Relaxed structures from a DFT study of an adatom of Mo on free-standing monolayer 2H-MoS2

They can include metastable forms and reference structures, such as a clean host or a free molecule. Learned potentials proposed many of the starting structures, and made any amorphous part.

A slab (Mo37S72, charge +1, net moment 5 μB), relaxed in rev-vdW-DF2:
109
Lattice="19.0201 0 0 -9.5101 16.4719 0 0 0 19" pbc="T T F"
S 3.169 1.828 7.222
S 6.337 1.832 7.194
S 9.511 1.832 7.183
S 12.685 1.833 7.195
S 15.854 1.829 7.223
S -1.586 4.563 7.209
S 1.588 4.563 7.208
S 4.756 4.571 7.193
S 7.926 4.575 7.182
S 11.096 4.575 7.183
S 14.265 4.571 7.194
S -3.171 7.317 7.184
S 0 7.311 7.188
S 3.172 7.317 7.183
S 6.343 7.319 7.181
S 9.511 7.32 7.182
S 12.678 7.319 7.182
S -4.759 10.067 7.184
S -1.587 10.065 7.18
S 1.587 10.065 7.179
S 4.759 10.067 7.183
S 7.93 10.068 7.193
S 11.091 10.068 7.194
S -6.351 12.816 7.209
S -3.178 12.816 7.189
S 0 12.814 7.18
S 3.178 12.817 7.189
S 6.352 12.816 7.208
S 9.51 12.814 7.222
S -4.765 15.564 7.209
S -1.587 15.56 7.185
S 1.588 15.56 7.185
S 4.766 15.565 7.21
S 0.001 1.807 7.281
S -7.946 15.568 7.281
S 7.947 15.569 7.281
Mo 1.587 8.236 8.75
Mo 4.758 8.235 8.75
Mo 0 10.981 8.746
Mo 3.191 0.011 8.804
Mo 6.348 0.002 8.764
Mo 9.511 0.002 8.751
Mo 12.673 0.002 8.764
Mo 15.831 0.011 8.805
Mo 7.929 2.747 8.754
Mo 11.093 2.748 8.755
Mo 1.607 2.758 8.804
Mo 4.765 2.75 8.775
Mo 14.257 2.75 8.776
Mo 17.416 2.758 8.804
Mo 0.001 5.491 8.77
Mo 3.177 5.496 8.762
Mo 6.345 5.492 8.753
Mo 9.511 5.49 8.75
Mo 12.677 5.492 8.754
Mo 15.845 5.496 8.763
Mo -1.586 8.236 8.75
Mo 7.926 8.231 8.753
Mo 11.094 8.232 8.754
Mo 14.263 8.235 8.751
Mo -3.171 10.98 8.751
Mo 3.171 10.98 8.75
Mo 6.339 10.973 8.762
Mo 9.51 10.971 8.775
Mo 12.682 10.973 8.763
Mo -4.755 13.726 8.771
Mo -1.584 13.727 8.751
Mo 1.585 13.728 8.751
Mo 4.755 13.726 8.771
Mo 7.924 13.703 8.803
Mo 11.096 13.702 8.803
Mo 0.001 0 8.867
S 6.358 1.834 10.333
S 9.511 1.831 10.322
S 12.663 1.834 10.333
S -1.598 4.611 10.347
S 1.6 4.61 10.346
S 4.768 4.589 10.332
S 7.93 4.578 10.321
S 11.091 4.578 10.322
S 14.254 4.59 10.333
S -3.173 7.331 10.323
S 0.001 7.332 10.324
S 3.174 7.331 10.322
S 6.341 7.32 10.32
S 9.51 7.315 10.321
S 12.679 7.32 10.321
S 7.919 10.049 10.332
S 11.1 10.049 10.332
S -4.748 10.058 10.323
S -1.583 10.067 10.317
S 1.584 10.067 10.316
S 4.748 10.058 10.322
S -6.317 12.781 10.347
S -3.16 12.805 10.325
S 0.001 12.809 10.317
S 3.161 12.806 10.324
S 6.318 12.781 10.347
S -4.718 15.551 10.347
S -1.574 15.554 10.324
S 1.575 15.554 10.324
S 4.719 15.551 10.347
S 3.2 1.846 10.363
S 15.823 1.847 10.364
S 0.002 1.943 10.43
S 9.51 12.779 10.363
S -7.827 15.5 10.429
S 7.829 15.5 10.43
Mo 0.001 -0.001 11.821

A slab (Mo82S162, charge +1, net moment 5 μB), relaxed in r2SCAN+rVV10:
244
Lattice="28.5506 0 0 -14.2753 24.7256 0 0 0 19" pbc="T T F"
S 9.515 1.834 7.147
S 12.689 1.833 7.136
S 15.862 1.833 7.136
S 19.036 1.833 7.147
S 11.103 4.58 7.138
S 14.275 4.58 7.134
S 17.448 4.58 7.138
S 6.345 7.323 7.147
S 9.518 7.325 7.138
S 12.689 7.326 7.134
S 15.861 7.326 7.134
S 19.033 7.325 7.138
S 22.206 7.323 7.147
S -4.76 10.07 7.14
S -1.586 10.067 7.143
S 1.586 10.067 7.143
S 4.76 10.07 7.14
S 7.932 10.072 7.136
S 11.104 10.073 7.134
S 14.275 10.073 7.134
S 17.447 10.073 7.134
S 20.619 10.072 7.136
S -6.346 12.82 7.134
S -3.173 12.818 7.134
S 0 12.817 7.134
S 3.173 12.818 7.134
S 6.346 12.82 7.134
S 9.519 12.82 7.136
S 12.69 12.82 7.138
S 15.861 12.82 7.138
S 19.032 12.82 7.136
S -7.934 15.569 7.14
S -4.761 15.568 7.134
S -1.587 15.567 7.131
S 1.587 15.567 7.131
S 4.761 15.568 7.134
S 7.934 15.569 7.14
S 11.107 15.568 7.146
S 17.444 15.568 7.146
S -6.351 18.318 7.142
S -3.176 18.317 7.134
S 0 18.317 7.131
S 3.176 18.317 7.134
S 6.351 18.319 7.142
S -4.764 21.066 7.143
S -1.588 21.065 7.134
S 1.588 21.065 7.134
S 4.764 21.066 7.143
S -3.175 23.812 7.14
S 0 23.812 7.134
S 3.175 23.812 7.14
S 3.172 1.83 7.202
S 6.342 1.833 7.171
S 22.211 1.834 7.171
S 25.381 1.831 7.203
S -1.588 4.567 7.188
S 1.589 4.567 7.187
S 4.76 4.573 7.17
S 7.931 4.578 7.151
S 20.621 4.578 7.151
S 23.792 4.574 7.171
S -3.173 7.32 7.156
S 0 7.314 7.162
S 3.174 7.32 7.155
S 14.276 15.568 7.151
S -9.523 18.317 7.156
S 9.523 18.317 7.156
S 12.694 18.317 7.169
S 15.857 18.317 7.17
S -11.114 21.066 7.188
S -7.941 21.068 7.163
S 7.941 21.069 7.162
S 11.114 21.067 7.187
S 14.276 21.063 7.202
S -9.525 23.817 7.188
S -6.349 23.813 7.157
S 6.35 23.814 7.157
S 9.527 23.818 7.189
S 0.001 1.814 7.255
S -12.705 23.818 7.255
S 12.706 23.819 7.255
Mo 6.355 0.002 8.728
Mo 9.522 0.003 8.703
Mo 12.691 0.002 8.692
Mo 15.86 0.002 8.692
Mo 19.029 0.002 8.703
Mo 22.197 0.003 8.728
Mo 11.106 2.75 8.696
Mo 14.275 2.749 8.691
Mo 17.444 2.75 8.696
Mo 4.77 2.753 8.741
Mo 7.938 2.751 8.712
Mo 20.613 2.751 8.712
Mo 23.783 2.754 8.742
Mo -3.179 5.502 8.727
Mo 0.001 5.497 8.735
Mo 3.181 5.502 8.726
Mo 6.352 5.498 8.711
Mo 9.521 5.497 8.698
Mo 12.691 5.496 8.691
Mo 15.86 5.496 8.691
Mo 19.029 5.497 8.698
Mo 22.199 5.499 8.712
Mo -4.762 8.245 8.703
Mo -1.588 8.243 8.709
Mo 1.588 8.243 8.708
Mo 4.762 8.245 8.703
Mo 7.934 8.244 8.696
Mo 11.105 8.242 8.691
Mo 14.275 8.242 8.689
Mo 17.446 8.242 8.691
Mo 20.616 8.244 8.696
Mo -6.347 10.989 8.692
Mo -3.174 10.989 8.694
Mo 0 10.989 8.695
Mo 3.174 10.989 8.694
Mo 6.347 10.989 8.692
Mo 9.518 10.988 8.691
Mo 12.69 10.987 8.691
Mo 15.861 10.987 8.691
Mo 19.032 10.988 8.691
Mo -7.931 13.734 8.692
Mo -4.759 13.736 8.689
Mo -1.586 13.736 8.688
Mo 1.586 13.736 8.688
Mo 4.759 13.736 8.689
Mo 7.931 13.734 8.692
Mo 11.103 13.732 8.696
Mo 14.275 13.731 8.698
Mo 17.447 13.732 8.696
Mo -6.345 16.482 8.694
Mo -3.173 16.484 8.688
Mo 0 16.484 8.686
Mo 3.173 16.484 8.688
Mo 6.345 16.482 8.694
Mo 9.517 16.478 8.702
Mo 12.689 16.475 8.711
Mo 15.862 16.475 8.712
Mo 19.034 16.478 8.703
Mo -7.931 19.229 8.709
Mo -4.759 19.231 8.695
Mo -1.586 19.232 8.688
Mo 1.586 19.232 8.688
Mo 4.759 19.231 8.695
Mo 7.931 19.229 8.709
Mo 11.101 19.221 8.726
Mo 14.275 19.218 8.741
Mo 17.45 19.22 8.727
Mo -9.515 21.977 8.736
Mo -6.342 21.979 8.709
Mo -3.171 21.979 8.694
Mo 0 21.979 8.689
Mo 3.171 21.979 8.694
Mo 6.343 21.979 8.709
Mo 9.516 21.977 8.736
Mo 0.001 0 8.823
Mo 3.194 0.009 8.77
Mo 25.359 0.01 8.77
Mo 1.607 2.761 8.769
Mo 26.947 2.761 8.77
Mo 12.687 21.955 8.769
Mo 15.864 21.955 8.769
S 12.693 1.833 10.249
S 15.857 1.833 10.249
S 14.275 4.58 10.247
S 12.691 7.327 10.246
S 15.859 7.327 10.246
S 7.934 10.076 10.249
S 11.104 10.073 10.247
S 14.275 10.071 10.246
S 17.446 10.073 10.247
S 20.617 10.076 10.249
S -6.344 12.821 10.247
S -3.172 12.824 10.246
S 0 12.824 10.245
S 3.172 12.824 10.246
S 6.344 12.821 10.247
S 9.516 12.817 10.249
S 19.035 12.817 10.249
S -4.756 15.566 10.246
S -1.585 15.568 10.242
S 1.585 15.568 10.242
S 4.756 15.566 10.246
S -3.169 18.313 10.245
S 0 18.314 10.242
S 3.169 18.313 10.245
S -1.583 21.061 10.246
S 1.583 21.061 10.246
S 0 23.809 10.247
S 3.202 1.848 10.316
S 6.37 1.837 10.283
S 9.531 1.834 10.26
S 19.02 1.834 10.259
S 22.183 1.837 10.283
S 25.351 1.848 10.317
S -1.6 4.615 10.299
S 1.602 4.615 10.299
S 4.776 4.597 10.282
S 7.944 4.586 10.263
S 11.11 4.582 10.251
S 17.441 4.582 10.251
S 20.607 4.587 10.264
S 23.775 4.597 10.283
S -3.18 7.344 10.269
S 0.001 7.343 10.272
S 3.181 7.344 10.268
S 6.353 7.336 10.259
S 9.523 7.331 10.251
S 19.028 7.331 10.251
S 22.197 7.336 10.259
S -4.762 10.081 10.252
S -1.588 10.082 10.255
S 1.588 10.082 10.255
S 4.762 10.081 10.252
S 12.688 12.813 10.251
S 15.862 12.813 10.251
S -7.926 15.561 10.252
S 7.926 15.561 10.252
S 11.099 15.555 10.259
S 14.275 15.552 10.263
S 17.452 15.555 10.26
S -9.506 18.299 10.269
S -6.338 18.31 10.254
S 6.338 18.31 10.254
S 9.506 18.299 10.268
S 12.682 18.291 10.282
S 15.868 18.291 10.282
S -11.08 21.031 10.299
S 11.08 21.031 10.299
S 14.275 21.029 10.316
S -7.916 21.054 10.273
S -4.75 21.059 10.254
S 4.75 21.06 10.255
S 7.917 21.054 10.273
S -9.478 23.804 10.3
S -6.325 23.808 10.269
S -3.164 23.809 10.252
S 3.164 23.809 10.252
S 6.326 23.808 10.269
S 9.479 23.805 10.299
S 0.002 1.929 10.368
S -12.605 23.76 10.368
S 12.606 23.76 10.368
Mo 0.002 -0.002 11.869

A slab (Mo37S72, net moment 4 μB), relaxed in rev-vdW-DF2:
109
Lattice="19.0201 0 0 -9.5101 16.4719 0 0 0 19" pbc="T T F"
S 14.268 4.577 7.25
S 0 12.809 7.25
S 0.003 1.812 7.287
S 3.165 1.823 7.278
S 6.334 1.832 7.261
S 9.505 1.833 7.251
S 12.678 1.831 7.253
S 15.855 1.83 7.264
S -1.578 4.567 7.263
S 1.588 4.57 7.269
S 4.754 4.576 7.268
S 7.92 4.58 7.261
S 11.091 4.579 7.252
S -3.165 7.318 7.251
S 0.007 7.317 7.259
S 3.176 7.321 7.269
S 6.344 7.329 7.278
S 9.503 7.327 7.27
S 12.681 7.321 7.252
S -4.756 10.067 7.257
S -1.58 10.063 7.252
S 1.596 10.065 7.264
S 4.772 10.073 7.287
S 7.931 10.072 7.301
S 11.089 10.071 7.279
S -6.347 12.814 7.279
S -3.17 12.81 7.252
S 3.173 12.807 7.265
S 6.367 12.822 7.341
S -7.927 15.548 7.3
S 7.93 15.528 7.341
S -4.764 15.56 7.27
S -1.59 15.559 7.252
S 1.584 15.558 7.253
S 4.751 15.559 7.264
S 9.494 12.821 7.355
Mo 6.341 0.001 8.827
Mo 9.506 0.002 8.818
Mo 12.671 0.005 8.828
Mo 15.819 0.012 8.845
Mo -1.586 2.744 8.841
Mo 1.586 2.748 8.845
Mo 4.756 2.746 8.836
Mo 7.924 2.746 8.824
Mo 11.091 2.748 8.818
Mo 14.261 2.752 8.821
Mo -3.168 5.49 8.821
Mo 0.002 5.49 8.831
Mo 3.17 5.49 8.837
Mo 6.34 5.49 8.836
Mo 9.51 5.489 8.827
Mo 12.682 5.489 8.817
Mo -4.749 8.232 8.82
Mo -1.581 8.234 8.821
Mo 1.586 8.234 8.832
Mo 4.753 8.234 8.845
Mo 11.103 8.226 8.831
Mo -6.33 10.976 8.841
Mo -3.164 10.978 8.82
Mo 0.001 10.98 8.822
Mo 3.171 10.983 8.841
Mo -4.742 13.725 8.832
Mo -1.583 13.726 8.818
Mo 1.577 13.727 8.822
Mo 4.728 13.748 8.845
Mo 3.174 0 8.856
Mo 7.927 8.233 8.856
Mo 6.352 10.97 8.872
Mo 9.52 10.958 8.877
Mo -7.9 13.73 8.877
Mo 7.928 13.724 8.919
Mo -9.494 16.467 8.872
S 0.003 1.846 10.42
S 3.176 1.838 10.413
S 6.345 1.83 10.397
S 9.51 1.83 10.387
S 12.672 1.839 10.389
S 15.831 1.852 10.404
S -1.588 4.581 10.398
S 1.584 4.582 10.406
S 4.756 4.575 10.404
S 7.928 4.571 10.397
S 11.098 4.574 10.388
S 14.264 4.581 10.388
S -3.166 7.319 10.389
S -0.002 7.322 10.397
S 3.164 7.318 10.407
S 6.336 7.312 10.413
S 9.521 7.308 10.405
S 12.692 7.311 10.391
S 7.929 10.05 10.443
S 11.128 10.03 10.415
S -4.739 10.057 10.394
S -1.582 10.064 10.389
S 1.579 10.066 10.398
S 4.743 10.055 10.42
S -6.293 12.801 10.415
S -3.155 12.806 10.391
S -0.005 12.81 10.388
S 3.141 12.817 10.404
S -7.909 15.562 10.443
S -4.739 15.554 10.405
S -1.582 15.555 10.388
S 1.573 15.559 10.389
S 4.731 15.571 10.413
S 6.246 12.809 10.518
S 7.88 15.64 10.517
S 9.703 12.7 10.605
Mo 7.975 13.699 11.75

A slab (Mo82S162, net moment 4 μB), relaxed in r2SCAN+rVV10:
244
Lattice="28.5506 0 0 -14.2753 24.7256 0 0 0 19" pbc="T T F"
S 15.857 1.834 7.248
S 14.27 4.582 7.25
S 17.443 4.582 7.248
S 19.031 7.329 7.248
S -4.756 10.072 7.249
S 20.619 10.075 7.249
S -6.344 12.821 7.25
S -3.169 12.819 7.249
S -1.583 15.566 7.249
S -3.172 18.314 7.25
S 0.002 18.314 7.249
S -1.588 21.062 7.248
S -0.004 23.811 7.248
S 0.006 1.81 7.324
S 3.165 1.816 7.315
S 6.335 1.829 7.285
S 9.509 1.833 7.263
S 12.683 1.834 7.251
S 19.031 1.833 7.254
S 22.206 1.832 7.272
S 25.381 1.831 7.296
S -1.581 4.569 7.284
S 1.587 4.568 7.291
S 4.754 4.572 7.284
S 7.925 4.578 7.27
S 11.097 4.581 7.258
S 20.618 4.581 7.253
S 23.794 4.58 7.265
S -3.168 7.323 7.26
S 0.004 7.319 7.27
S 3.173 7.321 7.273
S 6.343 7.324 7.27
S 9.513 7.328 7.265
S 12.684 7.33 7.258
S 15.856 7.33 7.251
S 22.207 7.328 7.251
S -1.582 10.07 7.255
S 1.59 10.069 7.262
S 4.761 10.072 7.267
S 7.932 10.076 7.27
S 11.101 10.079 7.27
S 14.27 10.079 7.264
S 17.443 10.078 7.255
S 0.005 12.818 7.253
S 3.178 12.819 7.262
S 6.35 12.822 7.273
S 9.521 12.828 7.284
S 12.687 12.83 7.286
S 15.855 12.828 7.274
S 19.032 12.823 7.258
S -7.933 15.57 7.263
S -4.758 15.567 7.251
S 1.591 15.566 7.255
S 4.766 15.568 7.27
S 7.94 15.572 7.291
S 11.113 15.582 7.315
S 14.268 15.581 7.311
S 17.444 15.573 7.283
S -9.526 18.32 7.293
S -6.348 18.316 7.263
S 3.177 18.313 7.26
S 6.356 18.315 7.284
S 9.538 18.321 7.324
S 15.849 18.331 7.342
S -11.123 21.066 7.342
S -7.937 21.063 7.283
S -4.761 21.063 7.258
S 1.585 21.061 7.251
S 4.758 21.06 7.265
S 7.932 21.06 7.296
S -9.531 23.81 7.311
S -6.354 23.812 7.274
S -3.178 23.811 7.254
S 3.17 23.81 7.253
S 6.344 23.81 7.272
S 9.516 23.81 7.303
S 12.707 18.331 7.368
S 11.113 21.062 7.375
S -12.694 23.787 7.368
S 12.695 23.801 7.375
S 14.248 21.078 7.456
Mo 6.349 0.001 8.845
Mo 9.519 0.001 8.818
Mo 12.687 0.001 8.806
Mo 15.856 0.002 8.804
Mo 19.023 0.004 8.814
Mo 22.19 0.009 8.839
Mo 7.931 2.749 8.828
Mo 11.102 2.749 8.812
Mo 14.272 2.749 8.804
Mo 17.441 2.751 8.804
Mo 20.611 2.754 8.814
Mo 23.782 2.761 8.832
Mo -3.174 5.5 8.824
Mo 0.001 5.498 8.837
Mo 3.173 5.497 8.838
Mo 6.345 5.496 8.83
Mo 9.516 5.496 8.819
Mo 12.687 5.496 8.81
Mo 15.858 5.497 8.804
Mo 19.029 5.498 8.804
Mo 22.201 5.501 8.811
Mo -4.759 8.244 8.808
Mo -1.586 8.243 8.817
Mo 1.587 8.243 8.824
Mo 4.759 8.243 8.826
Mo 7.93 8.242 8.824
Mo 11.102 8.242 8.819
Mo 14.274 8.242 8.813
Mo 17.446 8.243 8.806
Mo 20.619 8.244 8.804
Mo -6.343 10.988 8.804
Mo -3.171 10.989 8.806
Mo 0.001 10.989 8.812
Mo 3.173 10.989 8.819
Mo 6.344 10.989 8.826
Mo 9.516 10.988 8.83
Mo 12.688 10.988 8.828
Mo 15.862 10.987 8.819
Mo 19.036 10.987 8.809
Mo -7.926 13.733 8.812
Mo -4.755 13.734 8.805
Mo -1.584 13.735 8.805
Mo 1.587 13.735 8.812
Mo 4.758 13.735 8.824
Mo 7.929 13.734 8.838
Mo 14.277 13.732 8.846
Mo 17.453 13.73 8.826
Mo -9.507 16.477 8.834
Mo -6.338 16.48 8.814
Mo -3.169 16.482 8.805
Mo 0.001 16.482 8.806
Mo 3.171 16.483 8.817
Mo 6.342 16.481 8.837
Mo -7.92 19.226 8.834
Mo -4.753 19.229 8.812
Mo -1.584 19.23 8.804
Mo 1.584 19.23 8.808
Mo 4.753 19.23 8.824
Mo -6.336 21.977 8.826
Mo -3.17 21.978 8.808
Mo -0.002 21.978 8.804
Mo 3.164 21.979 8.811
Mo 6.328 21.98 8.833
Mo 0.016 0.008 8.909
Mo 3.179 0 8.892
Mo 25.348 0.026 8.873
Mo 4.761 2.749 8.85
Mo -1.59 2.753 8.858
Mo 1.588 2.755 8.866
Mo 11.103 13.734 8.85
Mo 9.511 16.478 8.866
Mo 12.692 16.478 8.892
Mo 15.874 16.469 8.863
Mo -11.086 19.221 8.884
Mo 7.924 19.231 8.858
Mo 11.105 19.213 8.909
Mo -9.498 21.975 8.863
Mo 9.479 21.991 8.873
Mo 12.646 22.003 8.944
Mo 14.296 19.206 8.952
Mo -12.657 21.973 8.952
S 6.357 1.836 10.397
S 9.525 1.832 10.375
S 12.691 1.832 10.363
S 15.856 1.834 10.359
S 19.021 1.839 10.366
S 0.001 1.867 10.432
S 3.184 1.85 10.424
S 22.185 1.85 10.383
S 25.353 1.871 10.41
S -1.593 4.598 10.395
S 1.588 4.599 10.404
S 4.764 4.589 10.395
S 7.936 4.582 10.381
S 11.106 4.579 10.369
S 14.275 4.579 10.362
S 17.443 4.582 10.359
S 20.611 4.588 10.365
S 23.78 4.598 10.378
S -3.177 7.336 10.372
S -0.003 7.337 10.381
S 3.172 7.335 10.385
S 6.346 7.329 10.382
S 9.518 7.325 10.376
S 12.691 7.324 10.369
S 15.862 7.325 10.363
S 19.032 7.328 10.36
S 22.202 7.333 10.363
S -4.758 10.076 10.362
S -1.588 10.078 10.367
S 1.584 10.078 10.374
S 4.756 10.075 10.379
S 7.928 10.071 10.382
S 11.103 10.067 10.381
S 14.279 10.067 10.375
S 17.452 10.069 10.366
S 20.623 10.072 10.361
S -6.337 12.816 10.362
S -3.17 12.82 10.361
S -0.002 12.822 10.365
S 3.167 12.821 10.374
S 6.337 12.816 10.385
S 9.511 12.811 10.395
S 12.691 12.807 10.397
S 15.872 12.807 10.385
S 19.045 12.811 10.371
S 11.093 15.549 10.424
S 14.289 15.543 10.422
S 17.472 15.544 10.397
S -7.913 15.556 10.375
S -4.749 15.563 10.363
S -1.584 15.566 10.361
S 1.581 15.567 10.367
S 4.747 15.565 10.381
S 7.914 15.557 10.404
S -9.482 18.295 10.407
S -6.325 18.306 10.375
S -3.165 18.311 10.362
S -0.002 18.314 10.361
S 3.162 18.314 10.372
S 6.324 18.312 10.395
S 9.487 18.297 10.433
S -7.898 21.053 10.396
S -4.744 21.058 10.371
S -1.584 21.061 10.361
S 1.578 21.063 10.363
S 4.736 21.064 10.378
S 7.884 21.065 10.411
S -9.488 23.81 10.422
S -6.328 23.807 10.385
S -3.166 23.808 10.366
S -0.003 23.81 10.36
S 3.159 23.813 10.365
S 6.318 23.819 10.383
S 9.478 23.832 10.416
S 12.683 18.287 10.476
S 15.913 18.257 10.452
S -11.026 21.047 10.451
S 11.002 21.049 10.506
S -12.668 23.83 10.476
S 12.651 23.904 10.506
S 14.573 20.89 10.741
Mo 12.813 21.907 11.752

A slab (Mo37S72, charge -1, net moment 3 μB), relaxed in rev-vdW-DF2:
109
Lattice="19.0201 0 0 -9.5101 16.4719 0 0 0 19" pbc="T T F"
S -0.005 1.815 7.328
S 3.166 1.831 7.311
S 6.339 1.839 7.3
S 9.511 1.839 7.3
S 12.684 1.831 7.311
S 15.855 1.815 7.328
S -1.585 4.564 7.314
S 1.583 4.573 7.309
S 4.757 4.584 7.311
S 7.925 4.589 7.313
S 11.093 4.584 7.311
S 14.267 4.573 7.309
S -3.171 7.315 7.302
S 0.001 7.315 7.302
S 3.174 7.324 7.312
S 6.349 7.338 7.334
S 9.501 7.338 7.334
S 12.676 7.324 7.312
S -4.762 10.062 7.304
S -1.585 10.057 7.292
S 1.592 10.062 7.304
S 4.773 10.079 7.342
S 11.077 10.079 7.342
S -6.345 12.805 7.311
S -3.169 12.806 7.286
S -0.001 12.806 7.286
S 3.175 12.805 7.311
S -7.924 15.556 7.325
S -4.761 15.561 7.3
S -1.585 15.561 7.289
S 1.591 15.561 7.3
S 4.754 15.556 7.326
S 7.925 10.085 7.377
S 6.371 12.825 7.415
S 9.479 12.825 7.414
S 7.925 15.514 7.399
Mo 3.177 0.003 8.884
Mo 6.343 0.003 8.86
Mo 9.507 0.003 8.861
Mo 12.673 0.003 8.885
Mo -1.585 2.742 8.893
Mo 4.756 2.749 8.873
Mo 7.925 2.75 8.87
Mo 11.094 2.749 8.873
Mo 1.585 2.75 8.881
Mo 14.265 2.75 8.881
Mo -3.169 5.49 8.876
Mo -0.001 5.49 8.876
Mo 3.167 5.491 8.877
Mo 6.339 5.495 8.886
Mo 9.511 5.495 8.886
Mo 12.683 5.491 8.877
Mo -4.75 8.233 8.873
Mo -1.585 8.233 8.866
Mo 1.58 8.233 8.873
Mo 4.746 8.233 8.894
Mo 7.925 8.24 8.921
Mo 11.104 8.233 8.894
Mo -6.33 10.979 8.889
Mo -3.166 10.977 8.859
Mo -0.004 10.977 8.859
Mo 3.159 10.979 8.889
Mo 6.335 10.97 8.945
Mo 9.515 10.97 8.945
Mo -7.887 13.747 8.902
Mo -4.74 13.724 8.861
Mo -1.585 13.725 8.851
Mo 1.57 13.724 8.861
Mo 4.717 13.747 8.903
Mo -9.477 16.464 8.906
Mo 6.307 16.464 8.906
Mo 7.925 13.72 8.99
S 3.177 1.837 10.445
S 6.343 1.828 10.434
S 9.507 1.828 10.434
S 12.673 1.837 10.446
S -1.585 4.58 10.448
S 1.583 4.58 10.447
S 4.752 4.574 10.445
S 7.925 4.572 10.447
S 11.098 4.574 10.445
S 14.267 4.58 10.447
S -3.165 7.321 10.44
S -0.005 7.321 10.44
S 3.155 7.315 10.45
S 12.695 7.315 10.45
S -4.737 10.063 10.441
S -1.585 10.065 10.43
S 1.567 10.063 10.441
S -6.292 12.814 10.45
S -3.158 12.809 10.425
S -0.012 12.808 10.425
S 3.121 12.813 10.45
S -4.739 15.555 10.434
S -1.585 15.553 10.423
S 1.569 15.555 10.434
S 0.011 1.839 10.459
S 15.839 1.839 10.459
S 6.329 7.314 10.467
S 9.521 7.314 10.467
S 4.72 10.045 10.475
S 11.13 10.045 10.475
S 7.925 10.059 10.516
S -7.898 15.565 10.479
S 4.728 15.565 10.479
S 7.925 15.622 10.604
S 6.117 12.747 10.685
S 9.731 12.748 10.684
Mo 7.924 13.632 11.714
